Relaxed structures from a DFT study of a Si dangling bond (backed by two Si and one O) near the interface of SiO2 on Si(001)

They can include metastable forms and reference structures, such as a clean host or a free molecule. Learned potentials proposed many of the starting structures, and made any amorphous part.

A reaction's end (H7O86SSi166, net moment 1 μB), relaxed in r2SCAN:
260
Lattice="12.1738 0 0 0 12.1738 0 -0.3008 0.1299 29.8115" pbc="T T T"
O 5.979 6.068 0.088
Si 9.358 11.237 0.138
O 3.811 1.389 0.197
Si 2.465 8.952 0.408
Si 2.263 0.921 0.535
O 10.418 10.074 0.484
Si 4.491 5.554 0.633
Si 11.736 7.673 0.622
Si 7.114 10.562 0.637
Si 5.286 1.926 0.693
Si 11.91 3.901 0.723
Si 7.465 6.614 0.664
Si 9.563 3.279 0.89
O 9.893 0.295 1.024
Si 2.323 10.982 1.678
Si 3.522 7.338 1.818
Si 6.112 0.083 1.919
Si 1.118 2.43 1.942
Si 7.206 8.582 1.929
Si 10.915 9.418 1.927
Si 8.418 4.963 2.027
Si 12.107 5.862 1.969
Si 4.821 3.737 2.065
Si 9.665 1.394 2.221
Si 4.174 11.559 3.14
Si 1.766 6.637 3.248
Si 5.328 8.004 3.235
Si 0.517 10.415 3.16
Si 2.92 3.138 3.308
Si 9.043 9.085 3.327
Si 7.805 0.687 3.428
Si 11.586 1.783 3.446
Si 6.646 4.282 3.402
Si 10.254 5.552 3.376
Si 1.128 8.545 4.535
Si 3.546 1.217 4.555
Si 5.994 6.175 4.636
Si 4.754 9.801 4.62
Si 10.88 3.678 4.686
Si 2.364 4.915 4.714
Si 8.443 10.957 4.661
Si -0.048 12.107 4.717
Si 7.205 2.48 4.782
Si 9.655 7.337 4.753
Si 1.781 0.606 6.01
Si 5.332 1.828 6.011
Si 0.523 4.304 6.04
Si 4.202 5.524 6.029
Si 11.525 7.968 6.01
Si 2.933 9.151 5.963
Si 6.596 10.362 6.002
Si 10.262 11.552 6.039
Si 9.067 3.068 6.069
Si 7.803 6.728 6.051
Si 9.669 1.224 7.387
Si 1.143 2.451 7.358
Si 4.775 3.67 7.366
Si 8.43 4.897 7.402
Si -0.071 6.134 7.38
Si 3.569 7.35 7.364
Si 7.207 8.553 7.396
Si 10.881 9.751 7.41
Si 2.359 10.961 7.367
Si 5.986 12.188 7.365
Si 7.822 0.629 8.722
Si 11.495 1.852 8.733
Si 2.957 3.073 8.728
Si 6.598 4.263 8.74
Si 10.273 5.516 8.736
Si 1.755 6.724 8.735
Si 0.534 10.389 8.747
Si 4.172 11.567 8.735
Si 5.392 7.93 8.752
Si 9.043 9.137 8.762
Si -0.071 0.048 10.107
Si 3.56 1.241 10.079
Si 7.228 2.449 10.098
Si 10.898 3.688 10.092
Si 2.374 4.897 10.098
Si 5.987 6.081 10.115
Si 9.639 7.296 10.124
Si 1.127 8.544 10.083
Si 4.787 9.757 10.102
Si 8.435 10.989 10.089
Si 5.386 1.843 11.431
Si 9.059 3.092 11.441
Si 11.483 7.913 11.442
Si 2.957 9.126 11.431
Si 6.609 10.388 11.447
Si 10.261 11.618 11.439
Si 1.749 0.655 11.472
Si 0.569 4.272 11.452
Si 4.174 5.486 11.505
Si 7.812 6.663 11.488
Si 2.349 10.954 12.75
Si 9.682 1.291 12.797
Si 4.804 3.632 12.836
Si -0.028 6.093 12.795
Si 3.543 7.335 12.844
Si 7.175 8.53 12.761
Si 10.836 9.757 12.752
Si 5.991 12.221 12.809
Si 1.192 2.485 12.877
Si 8.441 4.846 12.898
Si 7.822 0.76 14.135
Si 8.988 9.163 14.088
Si 0.517 10.295 14.065
Si 4.15 11.545 14.13
Si 11.493 1.913 14.189
Si 10.356 5.486 14.159
Si 1.75 6.67 14.239
Si 5.378 7.97 14.168
Si 3.053 3.005 14.285
Si 6.573 4.224 14.269
Si 9.709 7.361 15.406
Si 8.302 11.039 15.366
Si -0.036 12.169 15.36
Si 5.983 6.158 15.496
Si 1.077 8.519 15.54
Si 3.596 1.098 15.623
Si 10.934 3.711 15.632
Si 2.518 4.879 15.611
Si 4.776 9.775 15.557
Si 7.15 2.389 15.738
Si 10.313 11.296 16.452
Si 7.941 6.596 16.663
Si 1.791 0.101 16.81
Si 8.88 3.584 16.847
Si 11.272 8.374 16.827
Si 2.832 9.352 16.822
Si 6.428 10.934 16.782
Si 0.697 4.309 16.936
Si 5.545 1.049 16.999
Si 4.317 5.574 17.029
O 10.731 9.887 17.148
O 8.299 5.079 17.188
O 2.31 10.815 17.34
O 0.419 5.768 17.613
H 4.811 4.365 17.758
O 7.857 7.635 17.926
O 1.238 0.765 18.199
O 1.03 3.348 18.228
O 3.068 8.432 18.174
O 6.947 10.19 18.181
H 9.686 1.373 18.338
O 9.234 3.091 18.403
O 11.332 7.821 18.37
S 10.16 0.091 18.511
Si 4.155 7.317 18.656
Si 11.725 6.336 18.845
Si 7.042 8.696 18.822
H 8.958 11.755 18.866
O 10.4 5.435 19.011
O 5.542 8.118 18.968
Si 1.576 2.08 19.065
Si 4.615 1.339 19.203
O 3.187 2.161 19.265
Si 9.668 4.134 19.602
O 4.356 12.011 19.811
O 3.722 6.739 20.137
O 5.641 2.131 20.185
O 0.427 6.346 20.181
O 7.849 8.854 20.215
O 8.387 4.622 20.422
O 0.765 1.94 20.466
O 10.72 3.337 20.496
H 2.14 11.019 20.566
O 6.07 5.735 20.792
Si 3.467 11.392 21.047
O 8.017 1.48 21.113
H 2.405 7.99 21.094
O 8.711 11.168 21.199
O 10.595 0.873 21.334
Si 11.55 2.196 21.253
Si 4.702 6.364 21.393
Si 6.549 2.04 21.52
Si 7.265 4.934 21.522
Si 8.111 9.702 21.569
Si 0.54 6.962 21.667
O 4.193 10.094 21.686
Si 9.087 0.456 21.774
O 1.717 8.061 21.764
O 11.314 7.665 22.048
O 6.721 3.53 22.124
O 3.346 0.358 22.194
O 5.062 7.7 22.215
O 3.996 5.242 22.312
O 6.705 9.827 22.334
O 9.185 9.03 22.543
O 5.859 1.078 22.634
O 0.778 5.698 22.647
Si 5.217 9.26 22.605
O 11.838 2.726 22.748
O 7.789 5.854 22.748
Si 4.33 1.14 23.205
O 3.897 2.69 23.159
O 9.97 4.58 23.193
Si 10.396 8.237 23.234
O 8.941 0.546 23.375
Si 3.869 4.237 23.577
Si 11.014 3.551 23.875
Si 8.953 5.655 23.859
O 9.748 7.035 24.113
Si 1.082 5.336 24.185
O 11.297 9.153 24.222
O 4.963 9.436 24.201
O 2.445 4.499 24.28
O 11.28 0.253 24.461
Si 9.842 0.963 24.65
O 4.24 0.455 24.673
O 5.039 4.521 24.665
O 10.112 2.55 24.757
O -0.103 4.385 24.767
O 1.175 6.701 25.023
O 1.691 12 24.954
O 4.799 7.059 25.134
O 8.373 5.105 25.251
Si 5.429 8.512 25.457
O 7.057 8.502 25.591
Si 0.216 12.168 25.601
Si 11.181 9.384 25.834
Si 3.081 12.283 25.755
Si 4.939 5.621 25.854
O 9.098 0.499 25.975
O 9.586 9.43 26.078
O -0.249 10.761 26.294
Si 1.127 7.392 26.483
O 2.263 8.542 26.512
O 0.31 1.331 26.553
O 11.866 8.142 26.632
Si 8.071 9.271 26.608
O 2.904 1.407 26.716
Si 7.744 5.069 26.737
O 6.275 5.739 26.742
O 3.314 11.017 26.725
O 3.665 5.248 26.752
O 7.461 10.763 26.79
O 4.823 8.984 26.885
O 7.457 3.545 27.175
Si 8.269 12.099 27.215
Si 3.329 9.494 27.265
Si 1.554 1.934 27.453
O 1.742 3.554 27.607
O 1.382 6.213 27.582
O 8.73 5.878 27.739
O 7.243 1.027 27.775
Si 2.472 5.009 27.808
O 8.169 8.473 28.007
Si 7.273 2.517 28.405
O 9.309 11.711 28.383
Si 8.739 7.153 28.781
O 1.269 1.206 28.872
O 3.027 9.399 28.851
H -0.167 4.266 29.123
O 5.879 2.629 29.235
H 6.047 10.481 29.19
O 8.555 2.789 29.342
O 3.162 5.158 29.265
O 10.271 7.425 29.305
O 0.673 8.457 29.798

A reaction's end (H7O86SSi166, net moment 1 μB), relaxed in r2SCAN:
260
Lattice="12.1738 0 0 0 12.1738 0 -0.3008 0.1299 29.8115" pbc="T T T"
O 0.976 8.325 -0.002
O 5.979 6.07 0.098
Si 9.369 11.245 0.111
O 3.81 1.385 0.204
Si 2.469 8.946 0.409
Si 2.26 0.922 0.537
O 10.427 10.083 0.472
Si 4.49 5.552 0.635
Si 11.737 7.674 0.627
Si 7.123 10.563 0.623
Si 5.288 1.918 0.692
Si 11.914 3.905 0.722
Si 7.465 6.618 0.67
Si 9.567 3.28 0.886
O 9.894 0.299 1.011
Si 2.328 10.98 1.676
Si 3.527 7.337 1.824
Si 6.12 0.077 1.914
Si 1.122 2.434 1.944
Si 7.21 8.588 1.928
Si 10.917 9.427 1.917
Si 8.422 4.963 2.026
Si 12.112 5.863 1.973
Si 4.827 3.734 2.063
Si 9.671 1.392 2.213
Si 4.182 11.557 3.136
Si 5.334 8.007 3.235
Si 0.523 10.414 3.156
Si 2.927 3.138 3.308
Si 1.773 6.636 3.252
Si 9.049 9.089 3.322
Si 7.812 0.685 3.422
Si 11.591 1.781 3.443
Si 6.653 4.279 3.4
Si 10.258 5.551 3.375
Si 1.134 8.546 4.532
Si 3.555 1.216 4.55
Si 6.003 6.175 4.63
Si 4.762 9.802 4.619
Si 10.887 3.677 4.683
Si 2.374 4.914 4.714
Si 9.663 7.339 4.747
Si 8.452 10.959 4.657
Si -0.039 12.106 4.713
Si 7.215 2.478 4.777
Si 1.791 0.604 6.005
Si 5.343 1.828 6.006
Si 0.531 4.303 6.036
Si 4.214 5.525 6.026
Si 7.812 6.731 6.044
Si 11.532 7.968 6.007
Si 2.941 9.152 5.959
Si 6.606 10.364 5.998
Si 10.271 11.552 6.035
Si 9.077 3.067 6.065
Si 9.682 1.223 7.385
Si 1.154 2.45 7.352
Si 4.787 3.67 7.364
Si 8.44 4.898 7.394
Si -0.061 6.134 7.378
Si 3.581 7.351 7.362
Si 7.22 8.555 7.393
Si 10.89 9.752 7.405
Si 2.37 10.961 7.367
Si 5.998 12.189 7.364
Si 7.835 0.63 8.719
Si 11.508 1.851 8.728
Si 2.967 3.073 8.721
Si 6.613 4.261 8.736
Si 10.279 5.518 8.728
Si 1.768 6.726 8.73
Si 5.405 7.932 8.748
Si 0.544 10.388 8.742
Si 4.185 11.568 8.732
Si 9.055 9.139 8.758
Si -0.054 0.048 10.101
Si 3.575 1.242 10.073
Si 7.243 2.449 10.095
Si 10.902 3.688 10.082
Si 2.381 4.895 10.088
Si 6 6.081 10.105
Si 9.652 7.298 10.118
Si 1.142 8.547 10.08
Si 4.806 9.759 10.095
Si 8.45 10.992 10.087
Si 5.401 1.842 11.429
Si 9.072 3.089 11.445
Si 0.571 4.276 11.441
Si 11.498 7.913 11.439
Si 2.975 9.137 11.425
Si 6.624 10.391 11.448
Si 10.281 11.62 11.435
Si 1.766 0.658 11.469
Si 4.182 5.486 11.489
Si 7.826 6.662 11.48
Si 10.866 9.761 12.74
Si 9.7 1.286 12.801
Si 4.807 3.635 12.827
Si -0.026 6.086 12.796
Si 3.55 7.335 12.822
Si 7.202 8.531 12.757
Si 2.381 10.967 12.758
Si 6.015 12.226 12.812
Si 1.186 2.487 12.859
Si 8.45 4.848 12.894
Si 7.85 0.739 14.139
Si 5.383 7.974 14.138
Si 9.018 9.17 14.069
Si 0.553 10.302 14.057
Si 11.513 1.895 14.194
Si 10.36 5.475 14.168
Si 1.764 6.671 14.22
Si 4.18 11.579 14.158
Si 3.041 3.017 14.26
Si 6.575 4.227 14.256
Si 9.738 7.379 15.393
Si 8.368 11.022 15.376
Si -0.051 12.135 15.363
Si 5.98 6.171 15.475
Si 1.105 8.516 15.522
Si 4.797 9.77 15.537
Si 3.573 1.141 15.616
Si 10.932 3.686 15.64
Si 2.514 4.883 15.598
Si 7.173 2.401 15.705
Si 7.955 6.609 16.621
Si 10.312 11.36 16.591
Si 1.793 0.092 16.809
Si 11.307 8.393 16.821
Si 2.862 9.34 16.81
Si 6.476 10.865 16.773
Si 8.891 3.556 16.888
Si 0.685 4.307 16.919
O 8.309 5.079 17.044
Si 4.32 5.566 17.012
O 10.794 9.898 17.116
Si 5.907 0.997 17.278
O 2.346 10.811 17.308
O 0.404 5.749 17.618
H 4.822 4.34 17.702
O 7.88 7.579 17.929
S 9.871 0.409 18.241
O 1.243 0.729 18.21
H 7.148 1.027 18.17
O 1.028 3.315 18.173
O 3.102 8.423 18.16
O 6.929 10.097 18.16
O 11.397 7.849 18.359
O 9.135 3.22 18.468
H 11.167 0.527 18.585
Si 4.16 7.286 18.663
Si 11.726 6.355 18.849
Si 7.061 8.632 18.831
Si 1.561 2.072 19.048
O 10.361 5.527 19.021
O 5.564 8.037 18.986
O 3.167 2.166 19.238
Si 4.581 1.329 19.257
Si 9.646 4.217 19.632
O 4.292 12.004 19.85
O 3.703 6.71 20.135
O 0.435 6.349 20.182
O 7.86 8.797 20.224
O 5.535 2.151 20.286
O 0.746 1.963 20.444
O 10.748 3.432 20.483
O 8.414 4.713 20.519
H 2.089 11.02 20.645
O 6.047 5.721 20.831
O 7.966 1.481 21.099
H 2.393 8.008 21.114
Si 3.429 11.383 21.099
O 10.565 0.907 21.221
Si 11.515 2.229 21.207
O 8.694 11.152 21.17
Si 4.671 6.347 21.407
Si 8.111 9.693 21.549
Si 6.525 2.045 21.559
Si 7.25 4.952 21.582
Si 9.072 0.453 21.682
Si 0.535 6.953 21.674
O 4.166 10.078 21.704
O 1.711 8.053 21.791
O 11.307 7.652 22.057
O 6.726 3.533 22.164
O 5.019 7.687 22.228
O 3.342 0.343 22.253
O 3.961 5.228 22.328
O 6.694 9.8 22.307
O 9.181 9.036 22.548
O 0.772 5.684 22.65
Si 5.209 9.247 22.602
O 5.862 1.085 22.695
O 11.789 2.711 22.725
O 7.735 5.874 22.825
Si 4.331 1.135 23.249
O 3.875 2.679 23.201
O 9.944 4.594 23.2
Si 10.389 8.242 23.235
O 8.979 0.541 23.299
Si 3.849 4.229 23.598
Si 10.983 3.543 23.858
Si 8.942 5.67 23.884
O 9.745 7.047 24.129
Si 1.06 5.322 24.19
O 11.296 9.156 24.226
O 4.974 9.434 24.203
O 2.43 4.497 24.312
O 11.287 0.257 24.455
Si 9.833 0.95 24.599
O 4.247 0.451 24.721
O 10.084 2.539 24.742
O 5.026 4.52 24.679
O -0.124 4.363 24.756
O 1.142 6.688 25.032
O 1.69 12.005 24.974
O 4.794 7.058 25.146
O 8.396 5.11 25.287
Si 5.431 8.51 25.458
O 7.058 8.49 25.602
Si 0.208 12.175 25.604
Si 11.178 9.39 25.835
Si 3.076 12.283 25.783
O 9.072 0.467 25.916
Si 4.936 5.622 25.863
O 9.584 9.43 26.087
O -0.258 10.769 26.299
Si 1.117 7.39 26.484
O 2.264 8.531 26.511
O 0.298 1.336 26.563
O 11.864 8.152 26.644
Si 8.071 9.264 26.612
O 2.896 1.406 26.745
Si 7.742 5.069 26.754
O 3.666 5.254 26.772
O 6.273 5.739 26.753
O 7.454 10.752 26.805
O 3.296 11.015 26.755
O 4.823 8.989 26.885
O 7.449 3.544 27.184
Si 8.274 12.094 27.185
Si 3.326 9.485 27.266
Si 1.54 1.94 27.461
O 1.733 3.56 27.619
O 1.376 6.218 27.594
O 7.257 1.024 27.765
Si 2.465 5.014 27.815
O 8.723 5.865 27.774
O 8.173 8.47 28.015
Si 7.278 2.507 28.403
O 9.322 11.722 28.358
Si 8.739 7.153 28.791
O 1.254 1.217 28.886
O 3.033 9.376 28.855
H -0.163 4.274 29.124
O 5.885 2.613 29.238
H 6.042 10.475 29.188
O 8.558 2.784 29.344
O 3.152 5.159 29.278
O 10.271 7.42 29.317

A reaction's end (H7O86SSi166, net moment 1 μB), relaxed in r2SCAN:
260
Lattice="12.1738 0 0 0 12.1738 0 -0.3008 0.1299 29.8115" pbc="T T T"
O 5.978 6.074 0.096
Si 9.358 11.245 0.134
O 3.808 1.394 0.201
Si 2.464 8.956 0.411
Si 2.26 0.927 0.54
O 10.417 10.082 0.484
Si 4.49 5.559 0.64
Si 11.735 7.679 0.63
Si 7.113 10.568 0.639
Si 5.284 1.929 0.699
Si 11.908 3.907 0.728
Si 7.463 6.621 0.676
Si 9.561 3.285 0.893
O 9.89 0.303 1.022
Si 2.321 10.987 1.681
Si 3.521 7.344 1.823
Si 6.111 0.087 1.923
Si 1.117 2.436 1.948
Si 7.203 8.59 1.936
Si 10.913 9.427 1.929
Si 8.416 4.967 2.034
Si 12.106 5.867 1.975
Si 4.82 3.741 2.071
Si 9.664 1.399 2.222
Si 4.173 11.563 3.144
Si 5.326 8.01 3.241
Si 0.516 10.419 3.164
Si 2.919 3.142 3.313
Si 1.765 6.642 3.254
Si 9.042 9.092 3.331
Si 7.804 0.691 3.432
Si 11.584 1.787 3.45
Si 6.644 4.286 3.408
Si 10.253 5.556 3.381
Si 1.126 8.55 4.539
Si 3.545 1.222 4.56
Si 5.993 6.18 4.641
Si 4.752 9.806 4.627
Si 10.879 3.682 4.691
Si 2.364 4.92 4.719
Si 8.442 10.963 4.666
Si -0.049 12.111 4.721
Si 7.205 2.483 4.786
Si 9.654 7.342 4.757
Si 1.78 0.61 6.015
Si 5.332 1.833 6.016
Si 0.522 4.307 6.045
Si 4.202 5.529 6.034
Si 11.524 7.972 6.015
Si 2.931 9.156 5.969
Si 6.595 10.367 6.007
Si 10.261 11.556 6.044
Si 9.066 3.072 6.073
Si 7.802 6.733 6.055
Si 9.669 1.228 7.392
Si 1.143 2.455 7.363
Si 4.775 3.675 7.371
Si 8.43 4.901 7.406
Si -0.072 6.137 7.385
Si 3.569 7.354 7.369
Si 7.207 8.558 7.4
Si 10.879 9.755 7.415
Si 2.358 10.965 7.373
Si 5.986 12.193 7.371
Si 7.822 0.634 8.727
Si 11.494 1.856 8.737
Si 2.957 3.076 8.732
Si 6.599 4.267 8.745
Si 10.272 5.518 8.741
Si 1.754 6.726 8.739
Si 4.171 11.572 8.74
Si 5.393 7.933 8.757
Si 9.042 9.141 8.768
Si 0.533 10.392 8.752
Si -0.071 0.053 10.111
Si 3.56 1.245 10.086
Si 7.228 2.453 10.103
Si 10.897 3.691 10.098
Si 2.374 4.9 10.103
Si 5.988 6.086 10.121
Si 9.637 7.298 10.129
Si 1.125 8.547 10.087
Si 4.79 9.761 10.106
Si 8.435 10.994 10.094
Si 5.388 1.845 11.438
Si 9.058 3.095 11.447
Si 11.482 7.912 11.447
Si 2.958 9.128 11.431
Si 10.262 11.623 11.443
Si 1.748 0.659 11.477
Si 0.568 4.274 11.457
Si 4.175 5.487 11.508
Si 7.813 6.666 11.496
Si 6.61 10.393 11.454
Si 2.355 10.957 12.749
Si 9.681 1.294 12.804
Si 4.805 3.634 12.842
Si -0.031 6.09 12.802
Si 3.543 7.338 12.841
Si 7.177 8.536 12.768
Si 10.838 9.761 12.752
Si 5.994 12.225 12.819
Si 1.19 2.487 12.885
Si 8.44 4.848 12.905
Si 7.824 0.766 14.148
Si 8.994 9.17 14.095
Si 0.526 10.289 14.059
Si 4.15 11.549 14.137
Si 11.489 1.916 14.199
Si 10.355 5.48 14.168
Si 1.754 6.667 14.236
Si 5.374 7.976 14.167
Si 3.052 3.006 14.29
Si 6.571 4.226 14.277
Si -0.024 12.164 15.348
Si 9.716 7.364 15.406
Si 8.304 11.045 15.382
Si 5.976 6.166 15.493
Si 1.088 8.515 15.534
Si 3.596 1.102 15.633
Si 2.515 4.88 15.615
Si 4.78 9.779 15.561
Si 10.92 3.706 15.651
Si 7.154 2.396 15.752
Si 10.335 11.271 16.441
Si 7.937 6.611 16.651
Si 1.791 0.096 16.811
Si 11.291 8.362 16.827
Si 2.837 9.35 16.824
Si 6.426 10.939 16.794
Si 8.872 3.585 16.892
Si 0.689 4.307 16.932
Si 5.547 1.053 17.005
Si 4.316 5.576 17.032
O 8.287 5.095 17.16
O 10.76 9.88 17.154
O 2.304 10.81 17.346
O 0.417 5.758 17.626
H 4.815 4.365 17.755
O 7.856 7.65 17.914
O 1.217 0.745 18.208
O 1.03 3.333 18.211
O 3.07 8.432 18.177
O 6.931 10.194 18.195
S 10.157 0.286 18.389
O 9.182 3.143 18.447
O 11.363 7.83 18.376
Si 4.153 7.314 18.663
Si 7.038 8.696 18.822
Si 11.726 6.339 18.855
O 10.382 5.472 19.02
O 5.542 8.109 18.977
H 9.235 11.673 18.998
H 11.197 11.819 18.962
Si 1.567 2.074 19.059
Si 4.612 1.341 19.205
O 3.176 2.149 19.258
Si 9.653 4.167 19.617
O 4.357 12.014 19.817
O 3.716 6.744 20.146
O 5.621 2.146 20.196
O 0.428 6.344 20.192
O 7.854 8.845 20.213
O 0.75 1.944 20.459
O 10.728 3.387 20.506
O 8.4 4.67 20.474
H 2.142 11.023 20.572
O 6.06 5.742 20.81
O 7.999 1.49 21.115
H 2.407 7.975 21.104
O 8.715 11.175 21.148
Si 3.468 11.401 21.055
Si 11.531 2.216 21.236
O 10.582 0.881 21.266
Si 4.694 6.375 21.405
Si 6.535 2.052 21.526
Si 7.255 4.951 21.551
Si 8.116 9.712 21.554
Si 9.08 0.464 21.742
Si 0.537 6.959 21.678
O 4.195 10.109 21.699
O 1.72 8.054 21.775
O 6.711 3.539 22.135
O 11.316 7.675 22.055
O 3.336 0.371 22.196
O 5.061 7.715 22.219
O 3.984 5.259 22.329
O 6.713 9.842 22.324
O 9.199 9.062 22.535
O 5.85 1.087 22.64
Si 5.226 9.274 22.608
O 11.804 2.709 22.746
O 0.765 5.694 22.658
O 7.758 5.865 22.79
Si 4.321 1.151 23.21
O 3.887 2.701 23.164
O 9.959 4.596 23.204
Si 10.395 8.254 23.237
O 8.963 0.527 23.345
Si 3.86 4.246 23.588
Si 10.993 3.549 23.874
Si 8.945 5.67 23.875
O 9.736 7.056 24.112
Si 1.067 5.33 24.196
O 11.296 9.165 24.231
O 4.98 9.448 24.205
O 2.436 4.503 24.294
O 11.282 0.26 24.464
Si 9.835 0.955 24.637
O 4.233 0.462 24.677
O 10.082 2.546 24.747
O 5.031 4.525 24.676
O -0.113 4.367 24.768
O 1.15 6.695 25.035
O 1.687 12.006 24.96
O 4.801 7.066 25.133
O 8.386 5.118 25.275
Si 5.433 8.517 25.46
O 7.06 8.501 25.6
Si 0.213 12.177 25.608
Si 3.077 0.114 25.761
Si 11.178 9.394 25.843
Si 4.936 5.631 25.86
O 9.08 0.482 25.952
O 9.583 9.438 26.087
O -0.253 10.772 26.303
Si 1.12 7.395 26.491
O 2.262 8.54 26.509
O 0.306 1.341 26.558
O 11.864 8.153 26.643
Si 8.07 9.273 26.619
O 2.901 1.41 26.724
O 6.273 5.749 26.748
O 3.31 11.018 26.725
Si 7.741 5.077 26.753
O 3.661 5.266 26.759
O 7.452 10.762 26.802
O 4.821 8.987 26.887
O 7.448 3.552 27.182
Si 8.264 12.1 27.211
Si 3.326 9.495 27.265
Si 1.551 1.942 27.459
O 1.743 3.562 27.61
O 1.377 6.22 27.594
O 7.245 1.034 27.77
Si 2.47 5.018 27.816
O 8.724 5.879 27.762
O 8.169 8.476 28.017
Si 7.271 2.52 28.409
O 9.309 11.72 28.378
Si 8.737 7.159 28.796
O 1.265 1.215 28.878
O 3.023 9.399 28.85
H -0.168 4.272 29.129
O 5.877 2.628 29.24
H 6.042 10.485 29.195
O 8.553 2.794 29.345
O 3.161 5.162 29.272
O 10.271 7.43 29.313
O 0.671 8.462 29.804
